Relaxed structures from a DFT study of P on N's site at the threading mixed (a+c) dislocation in GaN (P63mc)

They can include metastable forms and reference structures, such as a clean host or a free molecule. Learned potentials proposed many of the starting structures, and made any amorphous part.

The defect in the dipole's cell (Ga336N335P, charge +1, net moment 1 μB), relaxed in r2SCAN:
672
Lattice="19.2073 -19.3712 2.4399 18.9034 19.3712 -3.2153 0 0 10.3674" pbc="T T T"
N 21.714 9.215 -1.77
N 16.966 11.992 -1.828
N 23.345 11.994 -1.786
N 20.182 11.981 -1.738
N 15.55 14.851 -1.74
N 18.772 14.763 -1.627
N 21.945 14.76 -1.62
Ga 28.04 7.452 -1.517
Ga 13.695 10.12 -1.529
Ga 15.302 7.271 -1.369
Ga 26.452 10.164 -1.375
N 20.653 17.538 -1.408
N 17.486 17.581 -1.402
Ga 16.905 10.108 -1.251
Ga 15.365 12.947 -1.263
Ga 24.912 7.428 -1.207
Ga 23.305 10.159 -1.176
Ga 24.947 12.916 -1.181
Ga 26.613 4.726 -1.14
Ga 18.551 7.345 -1.132
Ga 21.758 7.389 -1.084
Ga 20.124 10.129 -1.135
Ga 18.596 12.895 -1.098
Ga 21.789 12.906 -1.074
Ga 17.231 15.707 -0.958
Ga 20.33 4.612 -0.916
Ga 23.501 4.656 -0.948
Ga 20.399 15.675 -0.913
Ga 28.583 2.108 -0.812
Ga 25.43 1.941 -0.717
Ga 19.119 18.461 -0.684
Ga 35.351 0.986 -0.606
Ga 32.208 1.268 -0.604
Ga 19.131 1.823 -0.632
Ga 22.284 1.872 -0.647
Ga 30.292 -0.481 -0.502
Ga 24.172 -0.875 -0.354
Ga 27.26 -0.723 -0.384
N 32.567 4.782 -0.385
N 7.084 4.64 -0.275
Ga 12.849 0.535 -0.126
Ga 34.171 3.789 -0.113
N 10.358 4.572 -0.105
N 8.864 7.393 -0.058
Ga 29.048 -3.293 0.014
Ga 9.886 0.839 0.036
Ga 6.74 0.912 0.047
Ga 3.58 0.922 0.064
N 10.528 10.202 0.111
N 12.121 7.314 0.233
P 31.261 -4.171 0.346
Ga 16.779 -3.801 0.306
Ga 5.449 3.696 0.27
Ga 8.658 3.661 0.338
N 29.55 4.807 0.253
N 13.725 4.398 0.413
N 27.977 7.474 0.423
N 13.745 10.133 0.446
Ga 7.209 6.465 0.458
Ga 11.93 3.567 0.564
Ga 10.428 6.404 0.649
N 15.337 7.264 0.605
N 26.406 10.185 0.569
N 12.199 -4.773 0.719
Ga 31.186 4.097 0.7
N 24.889 7.421 0.739
N 16.927 10.111 0.716
N 15.403 12.958 0.709
Ga 15.392 -6.589 0.823
Ga 31.277 -6.452 0.807
N 26.588 4.696 0.802
N 18.568 7.325 0.831
N 20.121 10.132 0.822
N 23.281 10.168 0.774
N 24.9 12.948 0.768
N 10.642 -7.438 0.877
N 17.128 4.497 0.928
Ga 29.604 6.614 0.872
N 21.759 7.375 0.869
Ga 12.084 9.184 0.886
N 18.592 12.915 0.863
N 21.761 12.929 0.879
N 20.358 4.58 1.043
N 23.515 4.627 1.003
Ga 13.677 6.275 1.031
N 17.213 15.735 1.004
N 20.362 15.709 1.043
N 33.552 -1.581 1.063
N 28.644 2.022 1.138
Ga 28.018 9.278 1.054
Ga 13.766 11.96 1.136
N 7.553 -7.387 1.234
Ga 13.84 -4.063 1.177
N 25.476 1.89 1.242
Ga 15.299 9.139 1.216
Ga 12.274 -6.585 1.327
N 9.228 -4.667 1.265
N 32.251 1.351 1.333
N 16.006 1.635 1.348
N 19.161 1.778 1.327
N 22.32 1.836 1.31
Ga 26.5 6.54 1.305
Ga 24.882 9.251 1.339
N 19.073 18.5 1.269
Ga 33.331 -3.429 1.419
N 30.301 -0.499 1.414
N 35.385 1.058 1.352
Ga 28.188 3.85 1.391
Ga 16.96 6.386 1.413
Ga 18.524 9.188 1.42
Ga 16.971 11.96 1.388
Ga 23.352 11.991 1.448
Ga 10.692 -9.239 1.492
N 6.171 -4.608 1.5
Ga 23.37 6.483 1.515
Ga 21.724 9.223 1.461
Ga 20.179 11.97 1.489
Ga 15.605 14.776 1.492
N 11.204 -1.986 1.561
N 21.063 -0.964 1.643
N 24.215 -0.917 1.6
N 27.325 -0.803 1.563
Ga 15.598 3.506 1.584
Ga 20.193 6.446 1.551
Ga 18.767 14.74 1.603
Ga 21.934 14.745 1.612
N 8.066 -1.849 1.687
N 14.76 -1.367 1.698
N 17.893 -1.058 1.712
Ga 18.807 3.648 1.741
Ga 25.127 3.747 1.669
Ga 9.167 -6.504 1.776
Ga 10.832 -3.824 1.846
N 4.91 -1.831 1.771
Ga 35.201 -0.808 1.79
N 12.831 0.567 1.803
Ga 21.991 3.7 1.76
N 34.144 3.874 1.82
Ga 17.475 17.547 1.828
Ga 20.632 17.517 1.821
N 22.994 -3.709 1.915
N 26.162 -3.666 1.93
N 29.198 -3.427 1.905
Ga 32.117 -0.557 1.899
N 19.853 -3.751 2.003
N 3.606 0.945 2.019
N 6.765 0.941 2.001
N 9.902 0.883 1.987
Ga 23.954 0.959 2.022
Ga 27.135 1.075 1.966
Ga 30.373 1.53 2.021
N 23.075 -14.724 2.129
N 24.806 -6.461 2.146
Ga 7.776 -3.708 2.137
Ga 17.663 0.828 2.096
Ga 20.795 0.911 2.064
Ga 33.865 2.024 2.14
N 19.906 -14.719 2.198
N 21.614 -6.49 2.172
N 16.76 -3.884 2.242
Ga 14.652 0.574 2.246
N 5.475 3.721 2.228
N 21.631 -11.981 2.268
N 24.83 -11.969 2.252
N 23.266 -9.228 2.251
N 26.487 -9.2 2.313
N 28.059 -6.397 2.298
Ga 4.65 -3.69 2.265
Ga 25.85 -1.776 2.33
Ga 29.008 -1.576 2.295
N 8.69 3.699 2.3
N 16.785 -14.657 2.388
N 18.475 -11.97 2.43
N 20.09 -9.25 2.351
N 18.466 -6.541 2.36
Ga 19.539 -1.885 2.424
Ga 22.692 -1.836 2.358
Ga 12.88 -1.406 2.404
Ga 9.712 -1.004 2.387
N 7.232 6.486 2.417
Ga 19.622 -18.446 2.545
Ga 16.384 -2.038 2.524
Ga 3.369 -0.92 2.505
Ga 6.534 -0.929 2.459
N 11.965 3.596 2.523
N 31.057 3.752 2.514
N 16.933 -9.259 2.611
Ga 24.616 -4.585 2.634
N 10.464 6.428 2.616
Ga 21.482 -15.681 2.733
N 15.334 -11.938 2.746
Ga 21.464 -4.625 2.669
Ga 27.85 -4.498 2.717
Ga 11.567 1.697 2.718
Ga 8.392 1.817 2.732
Ga 2.063 1.853 2.748
Ga 5.224 1.852 2.721
Ga 18.344 -15.67 2.847
Ga 23.225 -7.375 2.826
N 15.335 -6.561 2.762
N 31.409 -6.377 2.8
Ga 18.373 -4.687 2.845
N 29.543 6.541 2.81
Ga 20.063 -12.917 2.943
Ga 23.223 -12.907 2.854
Ga 21.692 -10.155 2.932
Ga 24.87 -10.128 2.905
Ga 20.079 -7.413 2.938
Ga 26.43 -7.33 2.876
Ga 7.103 4.611 2.947
Ga 32.668 4.683 2.864
N 12.119 9.191 2.859
Ga 28.078 -10.121 3.04
N 13.785 -9.241 3.003
N 13.722 -3.777 2.995
N 13.736 6.292 3.009
N 27.969 9.244 2.994
Ga 18.548 -10.163 3.112
Ga 10.362 4.526 3.108
N 13.741 12.041 3.1
Ga 16.939 -12.883 3.177
N 12.202 -11.894 3.191
Ga 16.962 -7.442 3.225
Ga 29.67 -7.291 3.168
N 26.446 6.489 3.248
Ga 8.847 7.37 3.159
N 15.316 9.159 3.187
N 12.212 -6.527 3.266
Ga 15.31 -4.723 3.319
N 33.282 -3.523 3.343
N 28.094 3.743 3.332
N 24.853 9.233 3.285
Ga 10.48 10.168 3.324
Ga 15.41 -10.143 3.44
N 10.635 -9.206 3.433
N 16.982 6.374 3.378
Ga 12.08 7.285 3.443
N 18.532 9.19 3.381
N 21.715 9.213 3.414
N 16.971 11.986 3.355
N 20.183 11.981 3.446
N 23.345 11.994 3.398
N 15.547 14.824 3.447
N 15.537 3.517 3.523
Ga 29.691 4.751 3.498
N 20.181 6.424 3.507
N 23.337 6.449 3.465
Ga 13.83 -12.799 3.588
Ga 31.778 -4.661 3.601
N 25.067 3.684 3.615
Ga 13.757 4.408 3.647
N 18.764 14.763 3.563
N 21.943 14.76 3.566
Ga 13.837 -7.446 3.662
N 9.106 -6.462 3.719
N 35.152 -0.801 3.74
N 18.766 3.618 3.698
N 21.944 3.656 3.713
Ga 28.039 7.452 3.667
Ga 13.687 10.133 3.672
N 10.736 -3.738 3.781
N 32.106 -0.58 3.833
Ga 15.3 7.274 3.818
Ga 26.452 10.164 3.809
N 20.649 17.536 3.777
N 17.478 17.57 3.785
Ga 12.264 -10.105 3.861
N 27.089 0.984 3.925
Ga 16.906 10.105 3.936
Ga 15.367 12.927 3.929
Ga 12.349 -4.728 3.965
N 17.617 0.787 4.045
N 20.747 0.861 4.017
N 23.902 0.9 3.978
N 30.302 1.354 3.958
Ga 26.616 4.72 4.045
Ga 24.912 7.426 3.977
Ga 20.124 10.128 4.05
Ga 23.305 10.158 4.009
Ga 24.947 12.916 4.003
Ga 10.709 -7.416 4.122
N 7.708 -3.657 4.082
N 33.854 2.091 4.089
Ga 17.083 4.548 4.142
Ga 18.552 7.343 4.052
Ga 21.759 7.387 4.1
Ga 18.596 12.892 4.089
Ga 21.789 12.905 4.11
N 4.597 -3.649 4.216
N 14.615 0.547 4.179
Ga 23.506 4.65 4.237
Ga 17.213 15.7 4.244
N 22.654 -1.889 4.312
N 25.823 -1.841 4.285
N 28.986 -1.762 4.257
Ga 33.517 -1.688 4.289
N 12.825 -1.328 4.339
N 9.653 -0.95 4.347
Ga 20.333 4.611 4.268
Ga 20.393 15.673 4.274
N 19.495 -1.94 4.378
N 6.475 -0.881 4.414
Ga 28.597 2.093 4.378
N 19.648 -18.414 4.501
Ga 7.581 -7.386 4.475
Ga 9.26 -4.692 4.509
N 16.384 -2.117 4.474
N 3.317 -0.878 4.459
Ga 22.293 1.868 4.536
Ga 25.451 1.92 4.469
Ga 19.112 18.457 4.501
N 21.427 -4.665 4.621
N 24.621 -4.62 4.592
Ga 35.363 0.993 4.581
Ga 32.216 1.263 4.58
Ga 15.984 1.709 4.571
Ga 19.135 1.822 4.552
N 21.501 -15.656 4.686
Ga 6.167 -4.623 4.738
N 27.916 -4.546 4.703
Ga 30.326 -0.512 4.676
N 11.504 1.784 4.676
N 2.013 1.892 4.7
N 5.179 1.893 4.675
N 8.352 1.867 4.688
N 18.351 -15.631 4.796
N 23.233 -12.89 4.808
N 23.21 -7.388 4.781
N 26.44 -7.344 4.84
N 18.302 -4.744 4.789
Ga 11.152 -2.074 4.796
Ga 24.204 -0.883 4.829
Ga 27.348 -0.802 4.796
N 32.57 4.785 4.799
N 20.057 -12.898 4.891
N 21.68 -10.151 4.882
N 24.878 -10.123 4.863
N 20.038 -7.432 4.885
Ga 8.036 -1.883 4.914
Ga 14.733 -1.286 4.937
Ga 17.875 -0.997 4.934
Ga 21.045 -0.925 4.87
N 7.085 4.64 4.909
N 28.104 -10.12 5.004
Ga 4.885 -1.853 5
N 16.909 -12.859 5.118
N 18.514 -10.162 5.056
N 29.706 -7.31 5.127
Ga 22.988 -3.674 5.143
Ga 26.187 -3.623 5.144
Ga 12.851 0.535 5.058
Ga 34.173 3.792 5.07
N 10.359 4.573 5.079
N 8.861 7.39 5.125
N 16.895 -7.473 5.167
Ga 19.847 -3.711 5.236
Ga 9.888 0.839 5.219
Ga 3.583 0.922 5.248
Ga 6.742 0.912 5.231
Ga 18.12 -17.487 5.262
N 15.195 -4.815 5.256
Ga 29.484 -3.551 5.335
N 10.518 10.196 5.294
Ga 19.962 -14.748 5.433
Ga 23.112 -14.749 5.359
N 15.354 -10.163 5.381
Ga 21.613 -6.462 5.404
Ga 24.788 -6.433 5.371
N 31.345 -4.437 5.409
N 29.547 4.807 5.437
N 12.121 7.319 5.417
N 13.758 -12.847 5.527
Ga 21.661 -11.989 5.502
Ga 24.837 -11.979 5.478
Ga 23.27 -9.216 5.481
Ga 26.467 -9.196 5.535
Ga 28.01 -6.389 5.511
Ga 16.784 -3.801 5.49
Ga 5.45 3.696 5.454
Ga 8.658 3.661 5.522
Ga 16.862 -14.701 5.63
Ga 20.115 -9.239 5.587
N 13.762 -7.481 5.602
Ga 18.488 -6.512 5.601
N 13.725 4.402 5.597
Ga 7.208 6.464 5.641
N 27.976 7.475 5.607
N 13.718 10.181 5.64
Ga 18.526 -11.984 5.669
Ga 11.931 3.568 5.748
N 12.201 -10.137 5.801
Ga 10.428 6.406 5.833
N 15.329 7.28 5.789
N 26.405 10.186 5.753
Ga 16.98 -9.268 5.853
N 12.2 -4.773 5.902
Ga 31.185 4.104 5.882
N 24.889 7.421 5.923
N 16.919 10.122 5.9
N 15.372 12.967 5.893
Ga 15.397 -11.973 5.988
Ga 15.393 -6.588 6.007
Ga 31.269 -6.374 5.953
N 26.589 4.695 5.986
N 18.566 7.33 6.014
N 20.117 10.135 6.006
N 23.279 10.169 5.958
N 18.576 12.916 6.047
N 24.897 12.948 5.952
N 10.642 -7.438 6.061
N 17.126 4.502 6.112
Ga 29.603 6.615 6.057
N 21.758 7.377 6.053
Ga 12.079 9.193 6.07
N 21.755 12.93 6.063
Ga 13.841 -9.27 6.247
N 33.511 -1.649 6.239
N 20.358 4.581 6.227
N 23.516 4.626 6.187
Ga 13.676 6.28 6.214
Ga 28.018 9.278 6.237
N 17.139 15.726 6.197
N 20.336 15.706 6.228
N 28.651 2.016 6.327
Ga 13.689 12.06 6.296
Ga 12.27 -11.931 6.435
N 7.553 -7.387 6.418
N 9.228 -4.667 6.449
Ga 13.842 -4.064 6.36
N 25.484 1.883 6.425
Ga 15.283 9.165 6.394
Ga 12.275 -6.585 6.511
Ga 33.243 -3.523 6.514
N 35.375 1.032 6.538
N 32.253 1.326 6.52
N 16.007 1.637 6.531
N 19.162 1.78 6.51
N 22.324 1.836 6.493
Ga 26.499 6.539 6.488
Ga 24.88 9.252 6.523
N 19.056 18.496 6.453
N 30.304 -0.529 6.597
Ga 28.189 3.846 6.575
Ga 16.956 6.394 6.595
Ga 18.517 9.195 6.604
Ga 21.721 9.225 6.644
Ga 16.944 11.975 6.572
Ga 23.347 11.992 6.632
Ga 15.452 14.798 6.649
Ga 10.691 -9.239 6.676
N 6.17 -4.608 6.685
N 11.204 -1.987 6.745
N 27.346 -0.837 6.741
Ga 20.191 6.449 6.734
Ga 23.37 6.483 6.698
Ga 20.168 11.974 6.672
N 21.067 -0.963 6.826
N 24.224 -0.919 6.783
Ga 15.598 3.508 6.766
Ga 25.129 3.743 6.849
Ga 18.724 14.743 6.782
Ga 21.919 14.746 6.795
N 8.066 -1.85 6.871
N 14.761 -1.365 6.882
N 17.895 -1.057 6.895
Ga 18.806 3.65 6.923
Ga 21.991 3.7 6.942
Ga 9.166 -6.504 6.96
Ga 10.832 -3.824 7.03
N 4.909 -1.831 6.955
Ga 35.176 -0.842 6.971
N 12.832 0.567 6.986
N 34.144 3.866 7.003
Ga 17.447 17.542 7.006
Ga 20.619 17.516 7.003
N 23.009 -3.708 7.097
N 26.203 -3.664 7.102
Ga 32.112 -0.577 7.091
Ga 27.142 1.056 7.134
N 18.067 -17.448 7.215
N 19.86 -3.75 7.186
N 3.605 0.944 7.203
N 6.765 0.94 7.185
N 9.902 0.882 7.17
Ga 20.796 0.912 7.246
Ga 23.956 0.958 7.204
Ga 30.376 1.521 7.205
N 23.076 -14.723 7.313
N 24.808 -6.461 7.329
Ga 7.775 -3.708 7.321
N 29.466 -3.547 7.311
Ga 17.663 0.829 7.279
Ga 33.863 2.015 7.322
N 19.908 -14.717 7.382
N 24.829 -11.97 7.435
N 23.266 -9.227 7.434
N 21.615 -6.488 7.355
N 16.763 -3.883 7.425
Ga 14.652 0.575 7.43
N 5.474 3.72 7.411
N 21.632 -11.98 7.452
N 20.09 -9.248 7.534
N 26.483 -9.202 7.496
N 18.468 -6.54 7.543
N 28.045 -6.414 7.474
Ga 4.648 -3.69 7.45
Ga 22.695 -1.836 7.538
Ga 25.851 -1.779 7.512
Ga 29.008 -1.618 7.456
N 8.689 3.698 7.484
N 16.788 -14.655 7.573
N 18.475 -11.968 7.613
Ga 19.541 -1.884 7.607
Ga 12.881 -1.406 7.587
Ga 9.712 -1.004 7.571
Ga 6.533 -0.93 7.643
N 7.23 6.484 7.6
Ga 19.629 -18.443 7.73
Ga 16.385 -2.037 7.707
Ga 3.366 -0.921 7.69
N 11.965 3.596 7.707
N 31.06 3.75 7.692
N 16.934 -9.257 7.794
Ga 24.63 -4.584 7.806
N 10.463 6.425 7.799
Ga 21.484 -15.68 7.917
N 15.334 -11.936 7.93
N 15.335 -6.56 7.945
N 31.306 -6.294 7.911
Ga 21.47 -4.624 7.851
Ga 27.841 -4.514 7.876
Ga 11.567 1.696 7.902
Ga 8.391 1.816 7.915
Ga 2.06 1.851 7.932
Ga 5.223 1.851 7.905
Ga 18.347 -15.666 8.032
Ga 23.223 -12.907 8.038
Ga 23.225 -7.373 8.01
Ga 18.377 -4.686 8.028
Ga 32.67 4.679 8.047
N 29.544 6.542 7.994
N 12.115 9.185 8.044
Ga 20.064 -12.915 8.127
Ga 21.692 -10.154 8.115
Ga 24.867 -10.129 8.089
Ga 20.08 -7.412 8.122
Ga 26.425 -7.334 8.065
Ga 7.102 4.61 8.131
Ga 28.074 -10.125 8.222
N 13.785 -9.24 8.187
N 13.722 -3.777 8.177
N 13.736 6.291 8.192
N 27.969 9.245 8.178
Ga 18.549 -10.162 8.296
Ga 29.656 -7.294 8.331
Ga 31.168 -4.353 8.301
Ga 10.362 4.524 8.292
Ga 8.844 7.365 8.343
N 13.741 12.026 8.274
Ga 16.939 -12.881 8.36
N 12.202 -11.893 8.375
Ga 16.962 -7.441 8.409
N 12.212 -6.527 8.45
N 33.083 -3.551 8.444
N 26.445 6.493 8.431
N 15.322 9.154 8.365
Ga 15.311 -4.722 8.502
N 28.092 3.753 8.513
N 24.853 9.234 8.469
Ga 10.47 10.157 8.505
Ga 15.411 -10.142 8.624
N 10.635 -9.206 8.617
N 16.983 6.373 8.56
N 23.335 6.452 8.648
Ga 12.079 7.281 8.626
N 18.531 9.192 8.564
N 15.537 3.518 8.706
Ga 29.695 4.751 8.681
N 20.18 6.426 8.691
Ga 13.831 -12.796 8.772
Ga 13.837 -7.445 8.846
N 25.06 3.695 8.795
Ga 13.756 4.407 8.83
N 9.105 -6.462 8.903
N 35.115 -0.815 8.918
N 18.764 3.619 8.881
N 21.94 3.658 8.896
Ga 12.264 -10.104 9.045
N 10.734 -3.738 8.965
N 32.072 -0.578 9.028
Ga 12.349 -4.727 9.148
N 27.057 1.02 9.093
N 30.291 1.371 9.139
N 17.613 0.787 9.229
N 20.74 0.862 9.2
N 23.889 0.907 9.16
Ga 10.708 -7.415 9.306
N 7.705 -3.658 9.266
N 33.848 2.089 9.27
Ga 17.082 4.548 9.325
N 4.588 -3.65 9.4
N 28.872 -1.626 9.392
N 14.613 0.547 9.363
N 22.633 -1.89 9.492
N 25.783 -1.832 9.468
Ga 33.467 -1.713 9.46
N 12.823 -1.328 9.523
N 9.65 -0.95 9.53
N 19.485 -1.94 9.561
N 3.308 -0.88 9.643
N 6.471 -0.882 9.598
N 19.645 -18.418 9.685
Ga 7.579 -7.385 9.659
Ga 9.258 -4.691 9.693
N 16.38 -2.117 9.657
N 21.406 -4.67 9.801
N 24.565 -4.63 9.763
N 27.75 -4.562 9.82
Ga 15.982 1.71 9.754
N 21.499 -15.659 9.87
Ga 6.162 -4.622 9.921
N 11.502 1.784 9.859
N 2.008 1.89 9.884
N 5.177 1.892 9.859
N 8.351 1.866 9.871
N 18.348 -15.639 9.98
N 23.232 -12.891 9.992
N 24.875 -10.125 10.047
N 23.204 -7.393 9.964
N 26.436 -7.346 10.03
N 18.294 -4.746 9.972
Ga 11.15 -2.074 9.979
N 20.055 -12.901 10.075
N 21.677 -10.154 10.066
N 20.034 -7.435 10.069
Ga 8.033 -1.883 10.098
Ga 14.73 -1.286 10.12
Ga 17.869 -0.996 10.118
Ga 21.032 -0.923 10.054
N 18.512 -10.164 10.24
N 28.097 -10.128 10.188
Ga 4.88 -1.853 10.183
N 16.908 -12.862 10.301
N 29.695 -7.327 10.312
Ga 22.955 -3.674 10.328
Ga 26.088 -3.623 10.338
Ga 18.113 -17.498 10.445
N 16.892 -7.475 10.351
N 15.191 -4.815 10.439
Ga 19.835 -3.711 10.42
Ga 23.111 -14.751 10.542
Ga 19.959 -14.752 10.617
N 15.353 -10.164 10.565
Ga 21.608 -6.464 10.587
Ga 24.779 -6.436 10.555
N 13.759 -12.85 10.711
Ga 21.659 -11.991 10.686
Ga 24.836 -11.98 10.662
Ga 23.267 -9.219 10.665
Ga 26.464 -9.197 10.718
Ga 28.004 -6.373 10.698
Ga 16.86 -14.705 10.813
Ga 20.113 -9.241 10.771
N 13.761 -7.482 10.785
Ga 18.485 -6.513 10.784
Ga 18.525 -11.987 10.853
N 12.201 -10.137 10.984
Ga 16.979 -9.269 11.036
Ga 15.398 -11.975 11.172
Ga 13.841 -9.27 11.431
Ga 12.271 -11.931 11.618
N 18.058 -17.454 12.397
